Relaxed point defects in ZnHfN2 (Pna21)

Each is one defect in a periodic cell, named by the atoms that it adds and removes. Nearby atoms may have rearranged, and its site needn't be the most stable one. Unless it was free, the lattice is the bulk crystal's, which may come from another functional.

Zn in place of one N atom (Hf16N31Zn17, charge +2, atomic moments summing to 0.6 μB), loosely relaxed in r2SCAN+rVV10:
64
Lattice="-5.9598 -6.7671 5.2569 5.9598 -6.7671 5.2569 -5.9598 6.7671 5.2569" pbc="T T T"
N 0.394 -2.394 2.047
Hf -0.489 -0.66 2.568
N -3.459 -2.576 4.624
N 2.498 -5.926 4.664
N -0.47 -4.248 4.658
N -0.472 -0.753 4.666
N -3.48 0.843 4.654
Hf 0.53 -5.94 5.199
Hf -2.437 -4.261 5.193
Hf 3.518 -4.259 5.225
Zn -5.442 -2.585 5.197
Zn 0.483 -2.547 5.178
Zn -2.522 -0.848 5.179
Zn -5.516 4.266 5.239
Hf -5.424 0.841 5.255
Hf -2.516 2.51 5.297
Zn -4.974 -5.05 6.991
N 0.415 -2.639 7.215
N -2.639 -0.918 7.22
N 0.527 -9.314 7.297
N -2.48 -7.679 7.288
N 3.543 -7.56 7.285
N 0.466 -5.996 7.267
N -2.661 -4.309 7.282
N 3.399 -4.208 7.299
N -5.52 -2.719 7.292
N -5.519 0.803 7.31
N -2.593 2.531 7.332
Hf -0.661 -1 7.664
Hf 2.497 -9.245 7.84
Hf -6.494 -0.935 7.829
Hf -3.584 -9.291 7.866
Hf -0.514 -7.68 7.884
Zn 2.447 -5.938 7.874
Zn -0.471 -4.307 7.881
Hf -3.569 -2.567 7.913
Zn -3.524 0.788 7.89
Zn -6.417 2.577 7.883
Zn -3.128 -6.076 8.166
Zn -6.778 -4.04 8.174
N -0.533 -0.89 9.709
N -0.504 -10.975 9.833
N -9.334 0.823 9.822
N -3.481 -9.346 9.907
N -0.467 -7.627 9.947
N -0.459 -4.249 9.906
N -9.476 -2.573 9.949
N -6.45 -0.868 9.871
N -3.45 -2.558 9.957
N -3.389 -5.938 10.098
N -6.474 -4.208 10.097
Zn -2.446 -7.71 10.542
Hf -2.388 -4.212 10.544
Zn -5.432 -2.505 10.529
Zn -8.447 -0.868 10.485
Zn -2.445 -0.82 10.47
Hf -5.39 -5.879 10.559
N -2.495 -7.712 12.565
N -2.445 -4.172 12.579
N -5.493 -5.998 12.692
Zn -3.263 -5.943 13.028
Zn -6.565 -4.128 13.029
Hf -3.612 -9.316 13.148
Hf -5.406 -5.929 14.952

Zn in place of one N atom (Hf16N31Zn17, charge +4, atomic moments summing to 0.6 μB), loosely relaxed in r2SCAN+rVV10:
64
Lattice="-5.9598 -6.7671 5.2569 5.9598 -6.7671 5.2569 -5.9598 6.7671 5.2569" pbc="T T T"
N 0.387 -2.423 2.062
Hf -0.507 -0.719 2.588
N -3.45 -2.557 4.565
N 2.537 -5.924 4.686
N -0.457 -4.252 4.66
N -0.456 -0.753 4.652
N -3.476 0.842 4.673
Zn -5.409 -2.445 5.111
Hf 0.552 -5.945 5.189
Hf -2.422 -4.229 5.162
Zn 0.511 -2.57 5.17
Zn -2.523 -0.851 5.177
Hf 3.565 -4.274 5.251
Hf -5.424 0.843 5.266
Hf -2.49 2.485 5.316
Zn -5.505 4.215 5.261
Zn -5.007 -4.579 6.673
N -2.858 -4.254 7.215
N 0.416 -2.651 7.202
N -2.646 -0.912 7.222
N 0.48 -9.331 7.322
N -2.531 -7.672 7.293
N 3.553 -7.574 7.289
N 0.485 -6.017 7.254
N 3.381 -4.225 7.304
N -5.555 -2.662 7.292
N -5.502 0.807 7.326
N -2.518 2.527 7.373
Hf -0.695 -1.059 7.708
Hf 2.482 -9.26 7.782
Hf -6.523 -0.897 7.843
Hf -3.581 -9.314 7.886
Hf -0.552 -7.664 7.863
Zn 2.454 -5.962 7.897
Zn -0.322 -4.33 7.915
Zn -3.506 0.806 7.91
Zn -6.429 2.56 7.883
Zn -3.205 -6.017 8.024
Hf -3.613 -2.502 7.976
Zn -6.834 -3.967 8.179
N -0.518 -0.937 9.757
N -3.447 -9.376 9.922
N -0.506 -7.593 9.928
N -0.485 -4.265 9.895
N -6.444 -0.881 9.887
N -9.31 0.808 9.861
N -3.491 -5.948 9.969
N -6.436 -4.287 10.039
N -9.459 -2.606 9.954
N -3.455 -2.565 10.02
N -0.315 -11.06 10.12
Zn -2.489 -7.683 10.511
Hf -2.422 -4.26 10.511
Zn -5.458 -2.536 10.541
Zn -8.43 -0.905 10.504
Zn -2.433 -0.83 10.485
Hf -5.395 -5.917 10.66
N -2.521 -7.703 12.544
N -2.457 -4.203 12.549
N -5.528 -6.025 12.773
Hf -3.616 -9.318 13.149
Zn -3.194 -5.944 13.068
Zn -6.531 -4.147 13.061
Hf -5.348 -6.023 14.881

Zn in place of one N atom (Hf16N31Zn17, charge -2, atomic moments summing to 0.7 μB), loosely relaxed in r2SCAN+rVV10:
64
Lattice="-5.9598 -6.7671 5.2569 5.9598 -6.7671 5.2569 -5.9598 6.7671 5.2569" pbc="T T T"
N 0.421 -2.6 2.04
Hf -0.627 -0.972 2.684
N 2.542 -5.889 4.672
N -0.503 -4.266 4.682
N -3.479 -2.641 4.723
N -3.446 0.842 4.656
Hf -5.454 -5.983 4.828
N -0.53 -0.858 4.787
Hf 0.576 -5.895 5.242
Zn 0.521 -2.58 5.204
Zn -2.556 -0.881 5.225
Hf -2.462 -4.333 5.291
Hf 3.563 -4.23 5.254
Zn -5.498 -2.626 5.267
Hf -5.391 0.846 5.264
Hf -2.498 2.556 5.273
Zn -5.514 4.308 5.257
N 0.482 -2.552 7.227
N 0.524 -9.322 7.291
N -2.327 -7.679 7.266
N 3.381 -7.67 7.273
N 0.527 -5.932 7.285
Zn -5.346 -5.77 7.311
N -2.397 -4.235 7.349
N 3.334 -4.135 7.313
N -5.573 -2.482 7.297
N -2.643 -0.9 7.26
N -5.478 0.832 7.311
N -2.589 2.59 7.307
Hf -0.607 -0.872 7.549
Hf -3.563 -9.202 7.837
Hf -3.597 -2.606 7.831
Hf 2.442 -9.347 7.91
Hf -0.433 -7.647 7.885
Zn 2.522 -5.927 7.863
Zn -0.423 -4.217 7.889
Hf -6.533 -0.822 7.889
Zn -3.483 0.836 7.888
Zn -6.481 2.513 7.896
Zn -3.205 -6.037 8.033
Zn -6.681 -4.077 8.035
N -0.551 -0.907 9.618
N -0.5 -10.989 9.761
N -9.377 0.819 9.773
N -3.443 -9.328 9.883
N -0.441 -7.608 9.941
N -0.389 -4.24 9.927
N -3.478 -2.549 9.868
N -6.415 -0.799 9.937
N -9.466 -2.51 9.982
N -3.305 -5.886 10.07
N -6.501 -4.114 10.08
Hf -5.391 -5.858 10.23
Zn -2.438 -7.647 10.519
Hf -2.36 -4.177 10.475
Zn -5.421 -2.494 10.523
Zn -8.435 -0.809 10.506
Zn -2.435 -0.841 10.466
N -5.487 -5.921 12.387
N -2.516 -7.622 12.54
N -2.471 -4.199 12.519
Zn -3.502 -5.909 12.978
Zn -6.498 -4.226 12.987
Hf -3.578 -9.231 13.174

Zn in place of one Hf atom (Hf15N32Zn17, charge -1, atomic moments summing to 0.8 μB), loosely relaxed in r2SCAN+rVV10:
64
Lattice="-5.9598 -6.7671 5.2569 5.9598 -6.7671 5.2569 -5.9598 6.7671 5.2569" pbc="T T T"
N 0.492 -2.564 2.012
Hf -0.548 -0.851 2.398
N -0.477 -0.835 4.479
N 2.502 -5.922 4.641
N -3.478 -5.924 4.671
N -0.492 -4.235 4.664
N -3.464 -2.546 4.665
N -3.431 0.851 4.665
Zn -5.396 -5.864 5.229
Hf 0.546 -5.896 5.226
Hf -2.475 -4.266 5.227
Hf 3.567 -4.274 5.227
Zn -5.481 -2.586 5.226
Zn 0.46 -2.515 5.231
Zn -2.423 -0.849 5.221
Hf -5.4 0.854 5.223
Hf -2.413 2.526 5.214
Zn -5.446 4.241 5.218
N 0.458 -9.296 7.28
N -2.519 -7.638 7.3
N 3.396 -7.626 7.272
N -5.447 -5.872 7.347
N 0.474 -5.926 7.285
N -2.503 -4.208 7.29
N 3.47 -4.209 7.291
N -5.491 -2.491 7.287
N 0.434 -2.469 7.297
N -2.458 -0.845 7.291
N -5.482 0.826 7.282
N -2.488 2.555 7.268
Hf -0.554 -7.621 7.849
Zn -3.496 -5.929 7.839
Zn -6.434 -4.207 7.836
Hf -3.519 -2.509 7.833
Hf -3.525 -9.314 7.875
Hf 2.418 -9.299 7.867
Zn 2.484 -5.923 7.871
Zn -0.506 -4.196 7.859
Hf -6.524 -0.844 7.87
Zn -3.47 0.837 7.853
Zn -6.468 2.549 7.873
Hf -0.529 -0.799 8.004
N -0.46 -11.013 9.913
N -3.465 -9.357 9.935
N -0.477 -7.586 9.903
N -3.438 -5.929 9.905
N -6.403 -4.248 9.899
N -0.464 -4.248 9.913
N -9.407 -2.571 9.884
N -3.467 -2.576 9.888
N -6.446 -0.819 9.928
N -0.49 -0.813 10.059
Hf -5.415 -5.955 10.433
Zn -2.477 -7.628 10.491
Hf -2.432 -4.251 10.475
Zn -5.457 -2.543 10.491
Zn -8.503 -0.816 10.5
Zn -2.487 -0.846 10.475
N -2.524 -7.62 12.54
N -5.49 -5.957 12.469
N -2.51 -4.212 12.533
Hf -3.543 -9.293 13.088
Zn -3.539 -5.93 13.166
Zn -6.424 -4.259 13.153

Hf in place of one N atom (Hf17N31Zn16, charge +1), loosely relaxed in r2SCAN+rVV10:
64
Lattice="-5.9598 -6.7671 5.2569 5.9598 -6.7671 5.2569 -5.9598 6.7671 5.2569" pbc="T T T"
N 0.369 -2.517 2.035
Hf -0.616 -0.872 2.672
N -2.906 -2.502 4.252
N -3.414 0.837 4.65
N -3.464 -5.879 4.653
N -0.431 -4.294 4.716
N -0.412 -0.815 4.742
Hf 3.304 -4.398 4.919
Hf -5.422 0.769 5.134
Zn -4.521 -2.317 5.2
Hf -5.449 -5.841 5.287
Hf -2.385 -4.219 5.258
Zn 0.501 -2.559 5.275
Zn -2.351 -0.78 5.275
Zn -5.503 4.227 5.254
Hf -2.463 2.473 5.387
Hf 0.534 -5.915 5.476
Hf -6.783 -2.556 6.145
N 3.468 -4.113 7.012
N 3.448 -7.536 7.155
N -5.502 0.939 7.172
N 0.475 -9.348 7.306
N -2.563 -7.6 7.313
N -5.481 -6.048 7.327
N -2.536 -4.097 7.344
N 0.493 -2.54 7.317
N -2.557 -0.946 7.302
N 0.496 -5.977 7.528
N -2.556 2.515 7.468
Hf 2.511 -9.3 7.558
Hf -3.618 -9.261 7.797
Zn -3.5 -5.879 7.821
Zn -3.595 0.722 7.791
Hf -0.59 -7.708 7.851
Zn 2.588 -5.871 7.86
Zn -0.514 -4.204 7.892
Hf -3.775 -2.505 7.853
Hf -0.573 -0.897 7.874
Zn -6.49 2.566 7.88
Zn -6.218 -4.267 8.043
Hf -6.592 -0.444 8.135
N -3.506 -9.315 9.838
N -3.635 0.651 9.825
N -0.587 -7.738 9.909
N -3.487 -5.891 9.857
N -0.41 -4.269 9.905
N -3.537 -2.577 9.933
N -0.463 -0.787 9.911
N -0.636 -10.989 9.969
N -6.491 -4.283 10.03
N -9.414 -2.622 10.004
N -6.508 -0.763 10.175
Hf -2.405 -4.256 10.332
Zn -2.674 -7.549 10.377
Zn -2.465 -0.866 10.409
Zn -5.543 -2.544 10.484
Hf -5.398 -5.904 10.564
Zn -8.536 -0.842 10.551
N -2.335 -7.856 12.447
N -2.467 -4.308 12.373
N -5.476 -5.969 12.617
Zn -3.515 -5.843 13.148
Hf -3.529 -9.369 13.177
Zn -6.444 -4.228 13.175

Hf in place of one N atom (Hf17N31Zn16, charge +3), loosely relaxed in r2SCAN+rVV10:
64
Lattice="-5.9598 -6.7671 5.2569 5.9598 -6.7671 5.2569 -5.9598 6.7671 5.2569" pbc="T T T"
N 0.398 -2.489 2.004
Hf -0.564 -0.841 2.656
N -3.233 -2.575 4.405
N -0.451 -4.312 4.691
N -0.482 -0.828 4.73
N -3.399 0.86 4.668
Hf 3.474 -4.314 4.999
Hf -5.378 -5.952 5.201
Zn -2.485 -0.868 5.236
Hf -5.374 0.774 5.205
Zn -5.515 4.205 5.232
Hf -2.399 -4.235 5.263
Zn 0.482 -2.562 5.251
Hf -2.412 2.493 5.338
Hf 0.624 -5.855 5.501
Hf -6.893 -2.31 6.405
N 3.48 -7.534 7.216
N -5.427 -6.045 7.248
N -5.46 0.936 7.238
N -2.565 -4.102 7.346
N 0.457 -2.576 7.292
N -2.632 -0.943 7.279
N 0.527 -9.353 7.402
N -2.522 -7.609 7.375
N -2.507 2.516 7.415
N 0.538 -5.955 7.547
Hf 2.579 -9.309 7.597
Hf -3.593 -9.291 7.776
Zn -3.481 -5.884 7.824
Hf -0.632 -0.93 7.809
Hf -0.548 -7.671 7.852
Zn 2.605 -5.874 7.91
Zn -0.535 -4.223 7.908
Hf -3.74 -2.506 7.919
Zn -3.553 0.756 7.875
Zn -6.438 2.649 7.873
Zn -6.148 -4.311 7.956
Hf -6.827 -0.117 8.261
Zn 0.811 -9.523 9.645
N -3.523 -9.359 9.824
N -3.493 -5.902 9.866
N -0.415 -4.313 9.922
N -0.471 -0.836 9.85
N -9.332 0.823 9.858
N -3.498 0.761 9.918
N -0.449 -10.984 9.97
N -0.442 -7.837 9.977
N -6.418 -4.232 9.972
N -9.418 -2.601 10.038
N -3.493 -2.563 9.963
N -6.429 -0.715 10.215
Zn -2.773 -7.601 10.312
Hf -2.395 -4.283 10.365
Zn -2.435 -0.845 10.447
Hf -5.427 -5.917 10.534
Zn -5.513 -2.503 10.482
Zn -8.481 -0.874 10.619
N -2.333 -10.736 12.361
N -2.432 -4.343 12.423
N -2.445 -7.778 12.477
N -5.513 -5.995 12.586
Zn -3.594 -5.864 13.09
Zn -6.488 -4.301 13.069
Hf -3.586 -9.334 13.224

Hf in place of one N atom (Hf17N31Zn16, charge +5), loosely relaxed in r2SCAN+rVV10:
64
Lattice="-5.9598 -6.7671 5.2569 5.9598 -6.7671 5.2569 -5.9598 6.7671 5.2569" pbc="T T T"
N 0.439 -2.43 1.957
Hf -0.542 -0.795 2.623
N -3.187 -2.592 4.338
N -0.507 -4.439 4.584
N -0.481 -0.84 4.697
N -3.409 0.83 4.706
Hf 3.467 -4.341 4.958
Hf -5.361 -5.91 5.183
Zn 0.458 -2.589 5.232
Zn -2.473 -0.902 5.248
Zn -5.471 4.211 5.186
Hf -2.397 -4.2 5.298
Hf -5.381 0.756 5.269
Hf 0.625 -5.941 5.429
Hf -2.436 2.476 5.368
Hf -6.786 -2.365 6.369
N 3.503 -7.535 7.213
N -5.414 -5.953 7.216
N 0.498 -2.576 7.262
N -2.63 -0.971 7.3
N -5.574 0.78 7.311
N 0.543 -9.316 7.389
N -2.517 -7.592 7.351
N -2.541 -4.101 7.401
Hf 2.619 -9.32 7.503
N 0.519 -5.97 7.476
N -2.557 2.513 7.457
Hf -3.581 -9.26 7.814
Hf -0.626 -0.953 7.83
Zn -6.319 2.72 7.803
Hf -0.56 -7.649 7.887
Zn -3.473 -5.892 7.855
Zn -0.476 -4.228 7.921
Zn -3.609 0.716 7.875
Zn 2.482 -6.046 7.983
Hf -3.671 -2.53 8.017
Zn -6.23 -4.339 8.056
Hf -7.236 0.294 8.384
Zn 0.86 -9.462 9.544
N -9.274 0.843 9.783
N -3.543 -9.381 9.858
N -3.506 -5.954 9.891
N -0.386 -4.329 9.938
N -0.436 -0.806 9.864
N -3.48 0.72 9.902
N -0.429 -10.874 10.029
N -0.396 -7.83 9.987
N -6.436 -4.23 10.02
N -9.399 -2.63 9.979
N -6.49 -0.732 10.039
N -3.457 -2.607 10.09
Zn -2.78 -7.635 10.416
Hf -2.366 -4.357 10.375
Zn -2.392 -0.846 10.448
Hf -5.447 -5.933 10.54
Zn -5.544 -2.476 10.479
Zn -8.477 -0.946 10.622
N -2.206 -10.681 12.289
N -2.252 -7.854 12.466
N -2.362 -4.443 12.46
N -5.626 -5.959 12.595
Zn -3.836 -5.584 13.108
Zn -6.544 -4.225 13.062
Hf -3.515 -9.347 13.175

Hf in place of one N atom (Hf17N31Zn16, charge +7), loosely relaxed in r2SCAN+rVV10:
64
Lattice="-5.9598 -6.7671 5.2569 5.9598 -6.7671 5.2569 -5.9598 6.7671 5.2569" pbc="T T T"
N 0.434 -2.463 2.044
Hf -0.512 -0.797 2.633
Hf 3.512 -4.504 4.547
N -3.31 -2.558 4.514
N -0.4 -4.382 4.592
N -0.399 -0.848 4.699
N -3.395 0.822 4.713
Hf -5.311 -5.885 5.184
Zn -2.402 -0.89 5.231
Hf -5.402 0.734 5.197
Hf -2.323 -4.186 5.255
Zn 0.637 -2.542 5.272
Zn -5.546 4.221 5.286
Hf 0.69 -5.87 5.491
Hf -2.36 2.346 5.519
N -5.486 -5.847 7.233
N 3.522 -7.589 7.277
N -2.458 -4.055 7.326
N 0.58 -2.582 7.313
N -2.541 -0.99 7.295
N -5.605 0.667 7.267
N 0.582 -9.343 7.365
N -2.567 -7.501 7.441
N 0.581 -5.944 7.532
N -8.443 -1.088 7.494
Hf -3.559 -9.288 7.603
N -2.49 2.411 7.625
Hf 2.614 -9.348 7.698
Hf -0.501 -7.645 7.711
Zn -3.566 -5.669 7.765
Hf -0.549 -0.947 7.835
Zn -3.695 0.556 7.849
Zn -6.312 2.647 7.809
Zn 2.57 -5.977 7.946
Zn -0.459 -4.22 7.935
Hf -3.595 -2.52 7.948
Zn -6.746 -4.514 7.986
Hf -7.183 0.201 8.481
Zn -2.705 -7.403 9.495
Zn 0.733 -9.366 9.745
N -3.246 -9.307 9.839
N -3.513 -5.763 9.835
N -9.212 0.839 9.811
N -0.557 -7.76 9.86
N -6.453 -4.197 9.921
N -0.386 -0.792 9.887
N -3.491 0.59 9.875
N -0.43 -10.923 10.024
N -0.362 -4.298 9.957
N -3.418 -2.582 9.974
N -6.473 -0.702 10.248
N -9.377 -2.709 10.404
Hf -5.409 -5.887 10.494
Hf -2.334 -4.274 10.463
Zn -5.475 -2.499 10.487
Zn -2.365 -0.899 10.508
Zn -8.507 -0.879 10.684
Hf -1.648 -8.994 11.279
N -2.411 -10.703 12.294
N -5.566 -5.964 12.548
N -2.365 -4.421 12.556
Zn -3.709 -5.87 13.012
Zn -6.353 -4.238 13.097
Hf -3.589 -9.451 13.498

Hf in place of one N atom (Hf17N31Zn16, charge -1), loosely relaxed in r2SCAN+rVV10:
64
Lattice="-5.9598 -6.7671 5.2569 5.9598 -6.7671 5.2569 -5.9598 6.7671 5.2569" pbc="T T T"
N 0.343 -2.508 2.045
Hf -0.596 -0.817 2.646
N -3.036 -2.508 4.334
N -3.47 -5.882 4.636
N -0.44 -4.235 4.712
N -0.424 -0.807 4.702
N -3.435 0.815 4.665
Hf 3.339 -4.413 4.754
Hf -5.444 0.661 5.163
Hf -5.421 -5.805 5.302
Hf -2.405 -4.23 5.264
Zn 0.515 -2.538 5.272
Zn -2.382 -0.824 5.257
Zn -5.498 4.188 5.267
Hf 0.529 -5.871 5.44
Zn -4.639 -2.495 5.386
Hf -2.497 2.447 5.426
N 3.406 -4.109 6.921
N 3.449 -7.522 7.217
N -5.565 0.89 7.201
N 0.487 -9.337 7.255
N -2.622 -7.585 7.293
N -2.479 -4.145 7.333
N 0.507 -2.54 7.323
N -2.447 -0.927 7.31
N -5.523 -5.911 7.364
N 0.51 -5.968 7.487
N -2.6 2.491 7.518
Hf 2.503 -9.298 7.612
Hf -0.612 -7.685 7.737
Hf -3.642 -9.248 7.781
Zn -3.52 -5.829 7.801
Zn -3.645 0.642 7.781
Zn 2.583 -5.818 7.852
Zn -0.499 -4.217 7.913
Hf -0.501 -0.876 7.91
Zn -6.498 2.526 7.904
Hf -3.641 -2.438 7.963
Zn -6.263 -4.061 8.054
Hf -6.33 -0.731 8.15
N -3.488 -9.273 9.817
N -0.738 -7.693 9.784
N -3.541 -5.812 9.843
N -3.64 0.611 9.817
N -0.611 -11.065 9.861
N -0.368 -4.326 9.935
N -9.42 -2.646 10.035
N -3.363 -2.571 10.025
N -0.408 -0.788 9.958
N -6.535 -4.246 10.062
Zn -2.736 -7.47 10.284
N -6.541 -0.736 10.27
Hf -2.353 -4.277 10.414
Zn -5.462 -2.495 10.392
Hf -5.44 -5.879 10.541
Zn -8.553 -0.832 10.51
Zn -2.409 -0.825 10.469
Hf -1.091 -9.271 11.276
N -2.471 -4.303 12.444
N -2.344 -7.825 12.515
N -5.421 -5.979 12.58
Zn -3.371 -6.008 13.112
Zn -6.374 -4.238 13.117
Hf -3.511 -9.375 13.185

Hf in place of one N atom (Hf17N31Zn16, charge -3), loosely relaxed in r2SCAN+rVV10:
64
Lattice="-5.9598 -6.7671 5.2569 5.9598 -6.7671 5.2569 -5.9598 6.7671 5.2569" pbc="T T T"
N 0.328 -2.509 2.042
Hf -0.586 -0.798 2.649
N -3.158 -2.537 4.401
Hf 3.305 -4.465 4.575
N -3.475 -5.883 4.672
N -0.451 -4.219 4.723
N -0.423 -0.818 4.696
N -3.473 0.754 4.651
Zn -2.407 -0.875 5.234
Hf -5.46 0.538 5.224
Hf -2.443 -4.219 5.331
Zn 0.539 -2.547 5.283
Zn -5.505 4.212 5.261
Hf 0.529 -5.889 5.351
Hf -5.409 -5.698 5.381
Hf -2.566 2.395 5.423
Zn -4.714 -2.701 5.709
N 3.177 -4.121 6.699
N -2.635 -7.54 7.25
N 3.45 -7.515 7.267
N 0.556 -2.491 7.346
N -2.371 -0.92 7.284
N -5.604 0.78 7.262
N 0.52 -5.994 7.395
N -5.532 -5.871 7.421
N -2.275 -4.165 7.43
N -2.643 2.468 7.524
Hf 2.493 -9.289 7.664
Hf -3.647 -9.22 7.714
Hf -0.624 -7.664 7.706
Zn -3.661 0.547 7.742
Zn -3.509 -5.758 7.806
Zn 2.571 -5.77 7.819
Hf -0.445 -0.827 7.932
Zn -6.467 2.492 7.942
Zn -0.35 -4.237 7.976
Zn -6.059 -3.781 7.99
Hf -3.404 -2.531 8.061
Hf -6.352 -0.959 8.073
N -3.485 -9.242 9.74
N -0.9 -7.589 9.713
N -3.595 -5.703 9.838
N -3.634 0.512 9.762
N -0.595 -10.963 9.865
N -0.273 -4.378 10.012
N -6.64 -4.254 10.047
N -0.361 -0.72 9.98
N -9.435 -2.65 10.077
N -3.178 -2.592 10.115
N -6.552 -0.747 10.168
Zn -2.878 -7.392 10.281
Zn -5.42 -2.539 10.323
Hf -5.5 -5.833 10.498
Hf -2.263 -4.326 10.51
Zn -8.555 -0.836 10.476
Zn -2.345 -0.796 10.521
Hf -1.318 -9.236 11.111
N -5.469 -2.554 12.447
N -2.413 -7.761 12.526
N -5.414 -5.928 12.548
N -2.451 -4.296 12.527
Zn -3.386 -5.999 13.143
Zn -6.344 -4.209 13.111
Hf -3.468 -9.412 13.204

Hf in place of one N atom (Hf17N31Zn16, charge +2, atomic moments summing to 0.7 μB), loosely relaxed in r2SCAN+rVV10:
64
Lattice="-5.9598 -6.7671 5.2569 5.9598 -6.7671 5.2569 -5.9598 6.7671 5.2569" pbc="T T T"
N 0.381 -2.5 2.034
Hf -0.587 -0.828 2.635
N -2.909 -2.512 4.261
N -3.441 -5.883 4.638
N -0.409 -4.303 4.696
N -0.403 -0.794 4.708
N -3.411 0.842 4.661
Hf 3.321 -4.421 4.892
Hf -5.419 0.784 5.132
Hf -5.438 -5.852 5.23
Hf -2.36 -4.226 5.242
Zn -4.533 -2.332 5.177
Zn -2.342 -0.788 5.248
Zn 0.498 -2.548 5.256
Zn -5.49 4.227 5.253
Hf -2.472 2.476 5.417
Hf 0.544 -5.916 5.486
Hf -6.813 -2.542 6.103
N 3.514 -4.117 7.013
N 3.467 -7.534 7.167
N -5.513 0.882 7.18
N 0.486 -9.344 7.31
N -2.573 -7.595 7.331
N -5.498 -5.943 7.278
N -2.534 -4.1 7.33
N 0.495 -2.545 7.299
N -2.567 -0.957 7.286
N 0.501 -5.978 7.541
N -2.566 2.507 7.506
Hf 2.525 -9.297 7.563
Hf -3.617 -9.256 7.825
Hf -0.588 -7.707 7.844
Zn -3.518 -5.869 7.818
Zn -3.605 0.704 7.802
Zn 2.584 -5.886 7.872
Zn -0.51 -4.203 7.892
Hf -3.739 -2.517 7.855
Hf -0.579 -0.91 7.869
Zn -6.471 2.567 7.864
Zn -6.394 -4.29 8.078
Hf -6.638 -0.466 8.171
N -3.628 0.633 9.835
N -3.484 -9.328 9.867
N -0.551 -7.75 9.92
N -3.499 -5.886 9.854
N -0.408 -4.262 9.906
N -3.526 -2.582 9.935
N -0.462 -0.801 9.907
N -0.612 -10.971 9.973
N -9.409 -2.625 9.998
N -6.501 -4.263 10.053
N -6.516 -0.758 10.206
Hf -2.401 -4.261 10.342
Zn -2.701 -7.54 10.386
Zn -2.455 -0.877 10.418
Zn -5.526 -2.535 10.49
Hf -5.405 -5.891 10.579
Zn -8.551 -0.848 10.569
N -2.352 -7.857 12.44
N -2.453 -4.308 12.382
N -5.489 -5.971 12.636
Zn -3.528 -5.823 13.139
Hf -3.529 -9.381 13.172
Zn -6.443 -4.216 13.17

Hf in place of one N atom (Hf17N31Zn16, charge +4, atomic moments summing to 0.7 μB), loosely relaxed in r2SCAN+rVV10:
64
Lattice="-5.9598 -6.7671 5.2569 5.9598 -6.7671 5.2569 -5.9598 6.7671 5.2569" pbc="T T T"
N 0.447 -2.495 1.946
Hf -0.538 -0.835 2.561
N -0.505 -4.509 4.514
N -3.321 -2.584 4.453
N -0.505 -0.886 4.621
N 2.55 -5.916 4.749
N -3.394 0.811 4.703
Hf -5.304 -5.996 5.149
Hf 3.639 -4.227 5.129
Hf -5.405 0.749 5.109
Zn 0.464 -2.604 5.167
Zn -5.447 4.212 5.168
Hf -2.4 -4.19 5.293
Zn -2.472 -0.905 5.269
Hf -2.413 2.488 5.271
Hf 0.713 -5.818 5.589
Hf -6.675 -1.664 6.735
N -7.933 -3.556 7.062
N 3.487 -7.621 7.203
N -5.451 -5.946 7.203
N 0.488 -2.619 7.2
N -5.689 0.433 7.183
N -2.606 -0.937 7.311
N -2.577 2.457 7.321
N 0.495 -9.383 7.405
N -2.589 -7.645 7.417
N -2.508 -4.131 7.376
Hf 2.534 -9.367 7.638
N 0.539 -5.949 7.647
Zn -6.391 2.644 7.619
Hf -3.59 -9.366 7.823
Hf -0.583 -7.696 7.778
Zn -3.509 -5.882 7.836
Hf -0.602 -0.964 7.788
Zn -6.153 -4.156 7.888
Zn -3.613 0.728 7.927
Zn 2.476 -6.221 8.044
Zn -0.496 -4.192 7.969
Hf -3.631 -2.533 7.98
Hf -7.195 0.34 8.696
N -0.389 -11.146 9.783
Zn 0.691 -9.546 9.755
N -0.431 -0.861 9.831
N -9.208 0.823 9.811
N -3.529 -9.407 9.858
N -3.501 -5.926 9.874
N -6.413 -4.221 9.935
N -9.404 -2.607 9.924
N -0.542 -7.83 9.958
N -0.424 -4.29 9.991
N -3.469 -2.58 10.03
Zn -2.723 -7.647 10.195
Hf -5.461 -5.947 10.433
Hf -2.408 -4.316 10.414
Zn -2.409 -0.836 10.427
N -6.434 -0.662 10.402
Zn -5.52 -2.496 10.482
Zn -8.548 -0.975 10.701
N -5.567 -6.036 12.473
N -2.417 -4.377 12.486
N -2.49 -7.546 12.614
Zn -3.705 -5.881 12.947
Zn -6.545 -4.356 13.004
Hf -3.507 -9.244 13.128
